Relaxed point defects in Sr3Al3TaSi2O14 (P321)

Each is one defect in a periodic cell, named by the atoms that it adds and removes. Nearby atoms may have rearranged, and its site needn't be the most stable one. Unless it was free, the lattice is the bulk crystal's, which may come from another functional.

One O vacancy (Al9O41Si6Sr9Ta3, charge +2), loosely relaxed in r2SCAN:
68
Lattice="8.2345 0 -5.0062 -4.1173 7.1313 -5.0062 4.1173 7.1313 5.0062" pbc="T T T"
Al 2.029 7.072 -7.553
Al 5.209 9.009 -7.551
Al 5.126 5.216 -7.409
O 1.045 8.273 -6.703
O 6.78 9.35 -6.748
O 4.445 3.772 -6.627
O 2.845 6.192 -6.282
O 5.556 6.387 -6.179
O 4.104 8.742 -6.199
Sr 6.226 2.799 -5.123
Sr 7.544 7.469 -5.123
Sr 2.346 4.033 -4.982
Sr -0.55 7.146 -4.984
Ta 4.097 7.078 -5.033
Sr 2.328 10.038 -5.003
Sr 6.609 11.267 -5.003
O 4.089 2.267 -3.941
O 4.053 5.497 -3.854
O 2.646 7.843 -3.894
O -2.671 7.892 -3.854
O 0.106 9.54 -3.942
O 8.15 9.587 -3.941
O 8.35 12.634 -3.892
O 6.933 0.81 -3.84
Si 8.235 4.756 -3.819
O 5.468 7.849 -3.838
O 8.999 3.415 -3.395
O 6.693 4.764 -3.392
O 9.016 6.087 -3.398
O 4.679 10.491 -3.37
O 2.625 12.093 -3.369
O 5.039 13.071 -3.369
O 0.943 3.57 -2.819
O -1.5 4.528 -2.821
O 0.548 6.164 -2.82
Si 4.114 11.885 -2.688
Al 5.196 5.245 -2.543
Al 10.179 7.141 -2.545
Al 5.108 8.967 -2.546
Al 1.151 1.832 -2.403
Al 1.949 7.212 -2.405
Si 4.177 2.275 -2.346
Si 8.115 9.506 -2.346
Si 0.055 9.612 -2.347
Si -0.003 4.753 -2.24
O 4.704 3.714 -1.742
O 9.097 8.329 -1.742
O 6.64 9.22 -1.697
O 0.545 11.031 -1.697
O 2.743 1.964 -1.623
O 1.041 8.525 -1.623
O 3.937 8.701 -1.276
O 1.447 13.631 -1.276
O -0.077 1.617 -1.173
O 2.752 6.255 -1.178
O 5.516 6.335 -1.19
O 10.96 6.316 -1.192
O 4.115 11.884 -1.081
O -0.002 4.754 -0.539
Sr 2.697 3.995 -0.118
Ta 0.053 0.009 -0.026
Ta 4.077 7.171 -0.026
Sr 7.525 7.223 0.005
Sr 2.314 10.217 0.023
O 2.73 8.005 1.148
O 5.465 8.048 1.112
O 4.06 5.602 1.169
Al 5.208 5.353 2.459

One Al vacancy (Al8O42Si6Sr9Ta3, charge -3), loosely relaxed in r2SCAN:
68
Lattice="8.2345 0 -5.0062 -4.1173 7.1313 -5.0062 4.1173 7.1313 5.0062" pbc="T T T"
Al 2.049 7.169 -7.485
Al 5.218 9.032 -7.527
Al 5.155 5.249 -7.448
O 0.916 8.302 -6.703
O 4.543 3.801 -6.609
O 5.607 6.44 -6.249
O 4.089 8.742 -6.245
O 2.777 6.383 -6.1
Sr 7.853 7.105 -5.243
Sr 6.444 3.046 -5.031
Sr 2.26 4.193 -4.975
Ta -4.084 7.154 -4.97
Sr 2.399 10.173 -4.997
Sr 6.535 11.258 -5.018
Sr -0.491 7.12 -4.875
Ta 4.219 7.194 -4.932
O 4.044 2.302 -3.956
O 0.113 9.525 -3.969
O 4.112 5.525 -3.891
O 5.806 7.81 -3.889
O 8.233 9.651 -3.921
O 6.922 0.93 -3.786
O -2.659 7.944 -3.846
O 3.376 8.346 -3.698
O 8.119 12.751 -3.722
O 0.813 5.736 -3.464
O 2.669 12.157 -3.369
O 0.546 3.172 -3.334
O 8.788 3.389 -3.327
O 9.06 5.997 -3.257
O 4.778 10.56 -3.316
O 5.078 13.153 -3.308
O -1.6 4.709 -3.239
O 6.679 4.841 -3.236
Si -0.022 4.613 -2.71
Si 4.152 11.937 -2.696
Si 8.193 4.751 -2.64
Al 5.001 8.88 -2.647
Al 5.115 5.254 -2.494
Al 10.17 7.155 -2.48
Si 4.073 2.323 -2.359
Si 0.1 9.651 -2.355
Si 8.126 9.54 -2.332
O 6.627 9.278 -1.753
O -1.482 9.535 -1.822
O 0.632 11.114 -1.801
O 2.586 2.098 -1.712
O 4.625 3.728 -1.731
O 9.098 8.352 -1.704
O 0.938 8.564 -1.553
O -0.091 1.589 -1.152
O 5.486 6.316 -1.164
O -0.021 4.611 -1.094
O 2.737 6.068 -1.099
O 10.982 6.35 -1.142
O 4.148 8.696 -1.085
O 4.101 11.925 -1.105
O 1.435 13.538 -1.079
O 8.246 4.752 -1.041
Ta 3.908 7.01 -0.108
Sr 2.319 10.107 -0.118
Sr 2.364 3.98 0.001
Sr 7.501 7.14 -0.019
O 3.931 5.465 1.18
O 2.701 7.96 1.184
O 5.46 7.47 1.447
Al 5.222 5.559 2.376
Al 5.147 8.831 2.505

One Al vacancy (Al8O42Si6Sr9Ta3, charge -2, atomic moments summing to 0.9 μB), loosely relaxed in r2SCAN:
68
Lattice="8.2345 0 -5.0062 -4.1173 7.1313 -5.0062 4.1173 7.1313 5.0062" pbc="T T T"
Al 5.15 5.251 -7.45
Al 2.05 7.173 -7.479
Al 5.21 9.023 -7.528
O 0.925 8.314 -6.7
O 4.543 3.796 -6.625
O 5.599 6.433 -6.239
O 4.091 8.739 -6.234
O 2.775 6.38 -6.093
Sr 7.818 7.081 -5.203
Sr 6.426 3.028 -5.019
Sr 2.302 4.169 -5
Ta -4.087 7.155 -4.971
Sr 2.411 10.192 -5.013
Sr 6.518 11.274 -5.013
Sr -0.511 7.128 -4.916
Ta 4.211 7.192 -4.932
O 4.046 2.306 -3.961
O 0.122 9.511 -3.975
O 4.096 5.536 -3.876
O 5.802 7.81 -3.893
O 8.248 9.641 -3.94
O 6.931 0.926 -3.78
O -2.651 7.942 -3.849
O 3.369 8.359 -3.683
O 8.126 12.747 -3.73
O 0.816 5.76 -3.42
O 2.671 12.155 -3.351
O 0.56 3.186 -3.334
O 8.792 3.386 -3.319
O 9.068 5.994 -3.263
O 4.783 10.566 -3.302
O 5.074 13.158 -3.294
O -1.587 4.722 -3.234
O 6.683 4.847 -3.245
Si -0.027 4.601 -2.689
Al 5.012 8.886 -2.657
Si 4.156 11.94 -2.678
Si 8.197 4.753 -2.641
Al 5.124 5.252 -2.498
Al 10.171 7.155 -2.483
Si 4.078 2.327 -2.363
Si 0.075 9.667 -2.373
Si 8.131 9.532 -2.348
O 6.63 9.27 -1.764
O -1.479 9.516 -1.816
O 0.627 11.102 -1.801
O 2.59 2.085 -1.719
O 4.617 3.735 -1.73
O 9.102 8.352 -1.711
O 0.937 8.556 -1.583
O -0.087 1.598 -1.152
O 5.472 6.322 -1.167
O 10.994 6.35 -1.154
O -0.01 4.617 -1.082
O 2.699 6.079 -1.083
O 4.132 8.688 -1.099
O 4.11 11.927 -1.082
O 1.437 13.537 -1.085
O 8.242 4.758 -1.041
Ta 3.915 7.011 -0.098
Sr 2.341 10.138 -0.097
Sr 2.334 3.96 -0.009
Sr 7.518 7.131 -0.026
O 3.937 5.445 1.161
O 2.708 7.965 1.18
O 5.442 7.467 1.437
Al 5.225 5.559 2.376
Al 5.147 8.83 2.505

One Ta vacancy (Al9O42Si6Sr9Ta2, charge -5), loosely relaxed in r2SCAN:
68
Lattice="8.2345 0 -5.0062 -4.1173 7.1313 -5.0062 4.1173 7.1313 5.0062" pbc="T T T"
Al 5.211 5.715 -7.637
Al 2.358 6.886 -7.64
Al 4.798 8.777 -7.637
O 4.857 3.767 -6.69
O 0.841 8.175 -6.684
O 6.661 9.451 -6.691
O 2.694 6.348 -5.957
O 5.506 6.278 -5.955
O 4.16 8.751 -5.957
Sr 6.594 2.861 -5.024
Sr 2.385 4.065 -4.956
Sr -0.815 7.121 -5.03
Sr 7.639 7.156 -4.955
Sr 2.335 10.161 -4.958
Sr 6.578 11.405 -5.031
Ta 4.12 7.128 -4.907
O 4.1 2.298 -3.921
O 8.314 9.528 -3.925
O -0.055 9.563 -3.925
O 3.994 5.505 -3.712
O 5.588 7.833 -3.714
O 2.774 8.048 -3.715
O 8.87 3.327 -3.355
O -1.546 4.908 -3.353
O 5.032 13.147 -3.351
O 7.212 1.218 -3.293
O 0.615 3.353 -3.336
O 6.756 4.847 -3.317
O 0.826 5.983 -3.318
O 9.14 5.974 -3.343
O -2.541 7.405 -3.29
O 4.779 10.556 -3.316
O 2.605 12.054 -3.34
O 7.694 12.756 -3.294
Si -0.031 4.697 -2.703
Si 8.299 4.747 -2.705
Si 4.09 11.94 -2.703
Al 5.216 5.193 -2.524
Al 1.893 7.148 -2.525
Al 5.25 9.048 -2.525
Si 4.114 2.262 -2.311
Si -0.095 9.569 -2.315
Si 8.34 9.558 -2.315
O 2.565 2.225 -1.681
O 4.723 3.689 -1.708
O 9.148 8.236 -1.683
O 0.834 8.326 -1.711
O 6.8 9.375 -1.71
O 0.647 10.929 -1.684
O 2.738 6.268 -1.283
O 5.56 6.366 -1.284
O 4.064 8.76 -1.284
O -0.007 4.737 -1.095
O 8.257 4.752 -1.096
O 4.108 11.9 -1.095
Ta 4.12 7.131 -0.12
Sr 2.358 4.163 0.002
Sr 7.57 7.088 -0.001
Sr 2.429 10.139 -0.004
O 4.192 5.512 0.955
O 2.683 7.878 0.957
O 5.488 8.002 0.954
Al 4.788 5.494 2.646
Al 5.205 8.532 2.645
Al 2.374 7.375 2.65
O 3.102 5.914 3.302
O 5.686 6.859 3.297
O 3.575 8.626 3.302

One Ta vacancy (Al9O42Si6Sr9Ta2, charge -4, atomic moments summing to 0.9 μB), loosely relaxed in r2SCAN:
68
Lattice="8.2345 0 -5.0062 -4.1173 7.1313 -5.0062 4.1173 7.1313 5.0062" pbc="T T T"
Al 2.259 7.019 -7.577
Al 4.756 8.804 -7.624
Al 5.234 5.6 -7.527
O 6.627 9.342 -6.775
O 4.783 3.858 -6.739
O 0.871 8.149 -6.717
O 2.746 6.325 -6.001
O 5.572 6.282 -5.92
O 4.151 8.758 -5.945
Sr 6.536 11.36 -5.09
Sr 6.586 2.91 -5.04
Sr -0.793 7.092 -5.042
Sr 2.371 4.073 -4.93
Ta 4.143 7.128 -4.897
Sr 7.674 7.155 -4.92
Sr 2.344 10.178 -4.928
O -0.057 9.497 -3.963
O 4.126 2.29 -3.937
O 8.281 9.59 -3.949
O 4.018 5.499 -3.723
O 5.589 7.853 -3.712
O 2.774 8.017 -3.73
O 7.772 12.89 -3.361
O 5.068 13.138 -3.35
O 7.184 1.276 -3.296
O 0.64 3.34 -3.311
O 8.875 3.341 -3.35
O -1.53 4.892 -3.316
O 6.763 4.866 -3.313
O 0.842 5.963 -3.324
O 9.139 5.999 -3.291
O -2.682 7.327 -3.307
O 4.769 10.558 -3.316
O 2.607 12.066 -3.307
Si -0.005 4.682 -2.686
Si 8.298 4.755 -2.691
Si 4.102 11.947 -2.695
Al 5.222 5.19 -2.512
Al 1.901 7.128 -2.522
Al 5.242 9.058 -2.514
Si -0.106 9.519 -2.355
Si 4.135 2.256 -2.329
Si 8.31 9.599 -2.341
O 2.6 2.187 -1.689
O 4.748 3.67 -1.712
O 0.833 8.305 -1.72
O 9.158 8.318 -1.709
O 6.791 9.402 -1.71
O 0.583 10.899 -1.718
O 2.751 6.255 -1.283
O 5.56 6.363 -1.273
O 4.058 8.755 -1.278
O 0.01 4.736 -1.079
O 8.26 4.727 -1.082
O 4.129 11.918 -1.086
Ta 4.119 7.127 -0.107
Sr 2.365 4.144 -0.017
Sr 7.578 7.096 -0.02
Sr 2.422 10.142 -0.027
O 2.667 7.88 0.949
O 4.188 5.499 0.957
O 5.491 7.992 0.962
Al 4.774 5.486 2.651
Al 2.372 7.394 2.654
Al 5.215 8.518 2.656
O 3.084 5.922 3.323
O 5.679 6.841 3.328
O 3.585 8.634 3.317

One interstitial O atom (Al9O43Si6Sr9Ta3, charge -2), loosely relaxed in r2SCAN:
70
Lattice="8.2345 0 -5.0062 -4.1173 7.1313 -5.0062 4.1173 7.1313 5.0062" pbc="T T T"
Al 2.054 7.158 -7.556
Al 4.864 5.352 -7.395
Al 5.235 8.873 -7.443
O 3.161 6.111 -6.665
O 1.012 8.359 -6.731
O 6.829 9.192 -6.705
O 5.553 6.497 -6.219
O 3.988 8.698 -6.203
Sr 7.688 7.149 -5.19
Sr 6.34 3.02 -5.091
Sr 2.31 4.14 -5.131
Sr 6.504 11.222 -5.078
Sr -0.526 7.141 -4.993
Sr 2.387 10.154 -5.023
Ta 4.027 7.105 -4.939
O 2.042 6.768 -4.523
O 8.206 9.526 -3.984
O 0.029 9.555 -3.984
O 8.259 12.623 -4.029
O 6.889 0.855 -3.919
O 4.067 2.351 -3.943
O 4.225 5.411 -3.943
O 5.632 7.806 -3.933
O -2.716 7.898 -3.873
O 3.35 8.347 -3.39
O 9.068 5.981 -3.28
O 4.827 10.604 -3.258
O 2.594 12.034 -3.309
O 4.934 13.217 -3.264
O 0.692 3.559 -3.182
O 6.76 4.698 -3.184
O 9.047 3.371 -3.129
O -1.709 4.66 -3.006
O 0.356 6.261 -2.757
Al 1.968 7.218 -2.733
Si 4.106 11.94 -2.651
Si 8.28 4.711 -2.593
Al 4.993 8.898 -2.628
Al 1.075 1.917 -2.53
Al 5.214 5.243 -2.521
Al 10.176 7.159 -2.534
Si -0.185 4.764 -2.421
Si 8.109 9.479 -2.388
Si 0.044 9.574 -2.382
Si 4.116 2.368 -2.347
O 1.141 8.542 -1.774
O 6.632 9.152 -1.788
O 2.634 2.123 -1.684
O 4.617 3.785 -1.684
O 9.124 8.347 -1.729
O 8.542 10.888 -1.666
O 0.456 11.03 -1.745
O -0.108 1.603 -1.277
O 11.013 6.298 -1.261
O 2.759 6.365 -1.334
O 1.452 13.588 -1.265
O 5.473 6.409 -1.239
O 8.252 4.796 -0.988
O 4.156 8.886 -1.006
O 4.068 11.954 -1.047
O -0.063 4.569 -0.829
Ta 4.035 7.207 -0.089
Sr 2.359 4.112 -0.034
Sr 7.538 7.181 -0.042
Sr 2.268 10.253 0.006
O 4.019 5.589 1.109
O 2.661 7.986 1.105
O 5.466 7.886 1.195
Al 5.147 5.372 2.43
Ta 4.15 7.144 4.935

One interstitial O atom (Al9O43Si6Sr9Ta3, charge -1, atomic moments summing to 0.9 μB), loosely relaxed in r2SCAN:
70
Lattice="8.2345 0 -5.0062 -4.1173 7.1313 -5.0062 4.1173 7.1313 5.0062" pbc="T T T"
Al 2.031 7.128 -7.567
Al 5.182 8.969 -7.514
Al 4.915 5.331 -7.39
O 0.931 8.315 -6.811
O 4.491 3.752 -6.665
O 6.754 9.292 -6.741
O 3.101 6.144 -6.545
O 4.059 8.743 -6.176
O 5.553 6.381 -6.101
Sr 6.423 3.017 -5.079
Sr 2.314 4.053 -5.112
Sr 7.7 7.137 -5.118
Sr -0.586 7.182 -5.006
Ta 4.126 7.167 -4.966
Sr 2.323 10.125 -5.027
Sr 6.476 11.207 -5.042
O 2.106 7.401 -4.613
O 4.055 2.408 -3.993
O 8.234 9.499 -3.961
O -0.026 9.585 -3.999
O 8.199 12.618 -3.95
O 6.914 0.867 -3.873
O 5.656 7.847 -3.905
O 3.961 5.566 -3.796
O -2.719 7.856 -3.821
O 0.557 3.393 -3.277
O 8.857 3.375 -3.272
O 6.69 4.868 -3.292
O 9.082 5.981 -3.277
O 3.336 8.307 -3.277
O 2.624 12.01 -3.295
O 4.991 13.149 -3.333
O 4.844 10.559 -3.22
O -1.672 4.793 -3.087
O 0.668 6.019 -3.102
Si 8.196 4.744 -2.65
Al 1.997 7.167 -2.666
Si 4.14 11.922 -2.651
Al 1.05 1.851 -2.524
Si -0.129 4.715 -2.546
Al 5.144 5.281 -2.526
Al 10.195 7.138 -2.504
Al 5.077 8.899 -2.549
Si 4.094 2.378 -2.397
Si 8.166 9.468 -2.363
Si 0.001 9.562 -2.398
O 0.983 8.401 -1.815
O 2.609 2.175 -1.723
O 4.654 3.771 -1.724
O 9.163 8.333 -1.697
O 6.692 9.148 -1.74
O 0.53 10.965 -1.73
O -0.085 1.573 -1.221
O 11 6.27 -1.215
O 2.723 6.371 -1.224
O 5.455 6.424 -1.238
O 1.442 13.544 -1.221
O 8.179 4.749 -1.049
O 4.175 8.869 -0.987
O 4.134 12.007 -1.048
O -0.02 4.636 -0.948
Sr 2.346 4.124 -0.04
Sr 7.558 7.147 -0.048
Ta 4.058 7.182 -0.028
Sr 2.309 10.235 0.029
O 4.034 5.561 1.146
O 5.51 7.815 1.224
O 2.709 7.99 1.167
Al 5.181 5.329 2.455
Ta 4.133 7.108 4.968

One interstitial Sr atom (Al9O42Si6Sr10Ta3, charge +2), loosely relaxed in r2SCAN:
70
Lattice="8.2345 0 -5.0062 -4.1173 7.1313 -5.0062 4.1173 7.1313 5.0062" pbc="T T T"
Al 2.101 7.147 -7.587
Al 5.051 9.132 -7.615
Al 5.066 5.12 -7.435
O 1.068 8.385 -6.832
O 4.577 3.696 -6.603
O 2.81 6.27 -6.241
O 4.127 8.699 -6.209
O 5.518 6.245 -6.134
Sr -0.431 7.151 -5.444
Sr 2.394 10.201 -5.051
Sr 6.516 3.099 -5.002
Sr 2.402 4.064 -5.047
Ta 4.088 7.133 -4.997
Sr 6.486 11.256 -4.997
Sr 7.723 7.185 -4.58
O 4.152 2.4 -4.029
O 0.089 9.485 -3.988
O -2.644 8.038 -3.911
O 2.736 7.982 -3.865
O 8.203 9.557 -3.911
O 7.043 0.929 -3.821
O 4.006 5.566 -3.813
O 5.503 7.864 -3.828
O 8.253 12.72 -3.82
O 8.666 3.432 -3.416
O 2.677 12.137 -3.352
O 0.696 3.309 -3.312
O 6.757 5.131 -3.293
O 0.858 5.96 -3.305
O 4.727 10.486 -3.31
O 5.099 13.1 -3.31
O -1.51 4.786 -3.16
O 9.257 5.924 -3.234
Si 4.161 11.89 -2.689
Si 0.073 4.632 -2.637
Si 8.229 4.802 -2.639
Al 1.142 1.779 -2.508
Al 5.169 5.349 -2.516
Sr -1.113 7.139 -2.485
Al 2.018 7.143 -2.502
Al 10.305 7.142 -2.477
Al 5.143 8.958 -2.5
Si 4.193 2.418 -2.439
Si 0.064 9.665 -2.402
Si 8.186 9.45 -2.31
O -1.516 9.499 -1.871
O 2.72 2.118 -1.752
O 4.736 3.805 -1.763
O 9.128 8.245 -1.74
O 0.867 8.347 -1.722
O 6.695 9.207 -1.686
O 0.677 10.995 -1.731
O -0.051 1.607 -1.23
O 2.747 6.261 -1.187
O 5.508 6.429 -1.186
O 3.971 8.705 -1.221
O 1.48 13.597 -1.231
O 8.25 4.708 -1.051
O 0.073 4.802 -1.051
O 11.06 6.294 -1.145
O 4.133 11.89 -1.086
Ta 0.055 0.022 -0.049
Sr 2.39 4.064 -0.016
Ta 4.093 7.128 -0.01
Sr 7.613 7.112 0.003
Sr 2.377 10.182 -0.011
O 4.027 5.535 1.177
O 5.527 7.787 1.193
O 2.757 8.005 1.169
Al 5.245 5.382 2.431

One interstitial Sr atom (Al9O42Si6Sr10Ta3, charge +1, atomic moments summing to 0.7 μB), loosely relaxed in r2SCAN:
70
Lattice="8.2345 0 -5.0062 -4.1173 7.1313 -5.0062 4.1173 7.1313 5.0062" pbc="T T T"
Al 4.825 9.022 -7.729
Al 2.168 7.124 -7.554
Al 5.029 5.104 -7.421
O 1.109 8.376 -6.813
O 4.569 3.683 -6.565
O 2.782 6.253 -6.165
O 5.49 6.265 -6.16
O 4.169 8.732 -6.119
Sr -0.488 7.159 -5.484
Sr 6.553 3.065 -5.004
Sr 2.393 4.024 -4.979
Ta -4.003 7.103 -5.046
Ta 4.085 7.136 -4.977
Sr 2.39 10.191 -5.041
Sr 6.466 11.206 -5.042
Sr 7.738 7.164 -4.606
O 4.223 2.364 -4.03
O -2.549 8.128 -4.023
O 0.128 9.551 -3.985
O 2.716 7.968 -3.858
O 8.226 9.534 -3.883
O 4.017 5.545 -3.812
O 5.514 7.846 -3.802
O 8.086 12.708 -3.711
O 7.318 1.027 -3.548
O 8.671 3.458 -3.395
O 2.682 12.111 -3.356
O 6.768 5.14 -3.299
O 0.823 5.944 -3.293
O 4.775 10.511 -3.287
O 5.076 13.155 -3.277
O 0.712 3.285 -3.215
O 9.256 5.954 -3.201
O -1.543 4.739 -3.126
Si 4.167 11.904 -2.681
Si 0.052 4.613 -2.597
Si 8.234 4.821 -2.624
Al 5.182 5.34 -2.527
Al 1.983 7.14 -2.5
Sr -1.161 7.154 -2.543
Al 5.156 8.958 -2.495
Si 4.235 2.398 -2.439
Al 10.348 7.146 -2.434
Si 0.033 9.684 -2.395
Si 8.2 9.435 -2.28
O -1.542 9.492 -1.904
O 2.755 2.105 -1.78
O 4.769 3.793 -1.773
O 9.159 8.245 -1.696
O 0.839 8.352 -1.73
O 6.705 9.185 -1.667
O 0.673 11.019 -1.711
O 3.915 8.698 -1.29
O -0.13 1.622 -1.239
O 2.725 6.246 -1.206
O 11.128 6.19 -1.189
O 5.504 6.435 -1.217
O 4.095 11.891 -1.077
O 8.224 4.735 -1.034
O 0.038 4.846 -1.016
Sr 2.376 4.025 -0.015
Ta 4.088 7.136 -0.047
Sr 7.593 7.109 -0.011
Sr 2.382 10.148 0.011
O 5.519 7.953 0.999
O 4.069 5.529 1.1
O 2.754 7.97 1.162
Al 5.229 5.379 2.393
Al 5.265 8.766 2.546
O 5.576 6.779 3.399

One interstitial Al atom (Al10O42Si6Sr9Ta3, charge +3), loosely relaxed in r2SCAN:
70
Lattice="8.2345 0 -5.0062 -4.1173 7.1313 -5.0062 4.1173 7.1313 5.0062" pbc="T T T"
Al 5.126 5.364 -7.567
Al 5.194 8.971 -7.572
Al 2.223 6.956 -7.549
O 4.658 3.862 -6.733
O 0.95 8.162 -6.501
O 5.571 6.359 -6.176
O 4.127 8.69 -6.196
O 2.591 6.472 -5.837
Sr -1.162 6.883 -5.271
Sr 6.399 3.204 -5.014
Ta 4.364 7.148 -4.969
Sr 7.727 7.15 -4.98
Sr 2.561 10.429 -5.001
Sr 6.439 11.238 -5.035
Sr 2.46 4.102 -4.91
Al 1.438 7.493 -4.767
O 0.269 8.778 -4.059
O 8.172 9.693 -4.003
O -2.855 7.822 -3.873
O 6.714 1.025 -3.811
O 4.166 2.335 -3.805
O 4.14 5.617 -3.754
O 5.593 7.972 -3.792
O 2.818 8.081 -3.821
O 0.875 6.136 -3.653
O -1.567 5.056 -3.41
O 7.758 12.99 -3.41
O 8.804 3.359 -3.322
O 0.612 3.502 -3.302
O 9.135 5.935 -3.339
O 4.57 10.506 -3.316
O 6.711 4.932 -3.211
O 2.626 12.311 -3.218
O 5.073 13.064 -3.205
Si -0.001 4.969 -2.827
Si 8.236 4.748 -2.646
Si 4.102 11.913 -2.599
Al 1.054 1.974 -2.526
Al 10.116 7.174 -2.544
Al 5.146 9.059 -2.475
Si 0.123 9.186 -2.481
Al 1.015 12.267 -2.493
Al 5.161 5.242 -2.362
Si 8.157 9.626 -2.401
Si 4.161 2.287 -2.206
Al 2.521 7.469 -2.172
O 0.8 10.602 -2.09
O -1.403 9.212 -1.917
O 9.05 8.388 -1.827
O 6.668 9.455 -1.701
O 2.613 2.085 -1.644
O 4.721 3.695 -1.569
O 1.027 8.157 -1.583
O 3.863 8.5 -1.378
O -0.087 1.63 -1.215
O 0.037 5.02 -1.226
O 2.973 6.104 -1.215
O 10.705 6.405 -1.082
O 8.316 4.746 -1.049
O 5.637 6.332 -1.048
O 4.064 11.794 -1.009
O 0.932 13.145 -0.992
Sr 2.2 4.134 -0.087
Sr 7.773 7.186 0.049
Ta 12.062 7.277 -0.004
Sr 2.334 10.12 0.007
Ta 4.208 6.995 0.125
O 2.764 7.92 1.137
O 3.998 5.445 1.226
O 5.506 7.967 1.179

One interstitial Al atom (Al10O42Si6Sr9Ta3, charge +2, atomic moments summing to 0.8 μB), loosely relaxed in r2SCAN:
70
Lattice="8.2345 0 -5.0062 -4.1173 7.1313 -5.0062 4.1173 7.1313 5.0062" pbc="T T T"
O 3.663 5.877 -8.416
Al 5.198 8.947 -7.558
Al 5.145 5.409 -7.521
Al 2.207 6.961 -7.537
O 4.671 3.889 -6.708
O 0.915 8.179 -6.511
O 5.702 6.488 -6.272
O 4.059 8.68 -6.252
O 2.49 6.444 -5.844
Sr -1.156 6.874 -5.273
Sr 6.405 3.205 -5.014
Ta 4.343 7.138 -4.977
Sr 7.689 7.137 -4.989
Sr 2.582 10.387 -5.032
Sr 6.451 11.237 -5.025
Sr 2.47 4.135 -4.909
Al 1.427 7.48 -4.754
O 0.245 8.779 -4.051
O 8.203 9.741 -3.991
O -2.856 7.859 -3.916
O 6.683 1.011 -3.83
O 4.156 2.348 -3.808
O 2.78 8.098 -3.806
O 4.096 5.624 -3.689
O 0.828 6.118 -3.662
O 5.714 7.869 -3.713
O -1.586 5.029 -3.424
O 8.826 3.353 -3.316
O 0.582 3.481 -3.34
O 9.136 5.936 -3.333
O 4.593 10.479 -3.327
O 2.633 12.28 -3.265
O 6.721 4.897 -3.195
O 5.072 13.048 -3.218
Si -0.024 4.945 -2.837
Si 8.252 4.738 -2.642
Si 4.103 11.886 -2.623
Al 1.033 1.972 -2.532
Al 10.109 7.183 -2.537
Al 5.193 9.01 -2.508
Si 0.125 9.191 -2.473
Al 1.035 12.258 -2.509
Al 5.176 5.259 -2.366
Si 8.169 9.657 -2.39
Si 4.142 2.309 -2.208
Al 2.546 7.498 -2.159
O 0.82 10.601 -2.078
O -1.401 9.253 -1.912
O 9.055 8.408 -1.819
O 2.59 2.116 -1.652
O 6.68 9.494 -1.695
O 4.713 3.709 -1.566
O 1.031 8.161 -1.578
O 3.903 8.494 -1.372
O -0.107 1.636 -1.219
O 0.041 4.96 -1.235
O 2.937 6.136 -1.166
O 10.694 6.402 -1.08
O 8.331 4.742 -1.045
O 5.641 6.309 -1.014
O 4.015 11.779 -1.036
O 0.933 13.173 -1.031
Sr 2.198 4.133 -0.083
Ta 12.058 7.277 -0.002
Sr 2.346 10.111 0.017
Ta 4.209 6.985 0.137
Sr 7.78 7.189 0.05
O 3.995 5.427 1.23
O 2.788 7.93 1.169
O 5.518 7.943 1.202

One interstitial Ta atom (Al9O42Si6Sr9Ta4, charge +5), loosely relaxed in r2SCAN:
70
Lattice="8.2345 0 -5.0062 -4.1173 7.1313 -5.0062 4.1173 7.1313 5.0062" pbc="T T T"
Al 5.2 9.04 -7.591
Al 5.208 5.269 -7.514
Al 1.953 7.185 -7.537
O 4.897 3.676 -6.831
O 6.77 9.267 -6.737
O 4.052 8.777 -6.292
O 5.503 6.329 -6.138
O 2.687 6.416 -6.126
Ta 4.207 7.234 -5.172
Sr -0.516 7.143 -5.06
Sr 6.552 2.996 -5
Sr 2.299 4.11 -4.984
Ta -3.998 7.076 -5.001
Sr 7.748 7.067 -4.989
Sr 6.44 11.106 -4.881
O 4.088 2.516 -4.055
O 6.84 0.666 -3.98
O 0.137 9.555 -3.96
O -2.673 7.903 -3.865
O 5.536 7.942 -3.938
O 8.217 9.359 -3.918
O 2.777 8.331 -3.778
O 8.216 12.59 -3.847
O 3.736 5.944 -3.643
O 1.005 5.887 -3.393
O 0.461 3.348 -3.255
O 8.742 3.393 -3.308
O 6.694 5.054 -3.253
O 9.216 5.941 -3.285
O -1.434 5.174 -3.241
O 2.548 11.623 -3.16
O 4.932 13.063 -3.19
O 4.567 10.312 -3.115
Al 2.296 6.798 -2.713
Si 0.034 4.806 -2.623
Si 8.225 4.817 -2.648
Al 5.105 5.492 -2.581
Al 1.042 1.835 -2.524
Si 4.056 2.506 -2.462
Ta 2.648 9.672 -2.46
Si 4.115 11.852 -2.548
Al 10.325 7.024 -2.418
Si -0.015 9.393 -2.39
Al 5.385 8.593 -2.313
Si 8.311 9.41 -2.317
Al 0.791 12.411 -2.291
O 1.164 8.293 -1.876
O 5.08 1.362 -1.84
O 2.6 2.212 -1.77
O 4.543 3.972 -1.846
O 9.235 8.208 -1.658
O 0.868 10.66 -1.674
O 6.82 9.305 -1.629
O 5.442 6.866 -1.459
O -0.121 1.43 -1.26
O 3.814 8.851 -1.234
O 1.578 13.488 -1.171
O 2.803 6.278 -1.129
O 0.076 4.807 -1.031
O 8.238 4.825 -1.037
O 3.983 11.706 -0.973
Sr 6.399 3.208 -0.525
Sr 2.318 4.067 -0.033
Sr 7.662 7.255 0.041
Ta 4.084 7.024 0.123
Sr 2.286 10.221 0.613
O 4.265 5.416 1.063
O 5.51 7.945 1.08
O 2.809 7.896 1.225
O 3.186 5.93 3.529
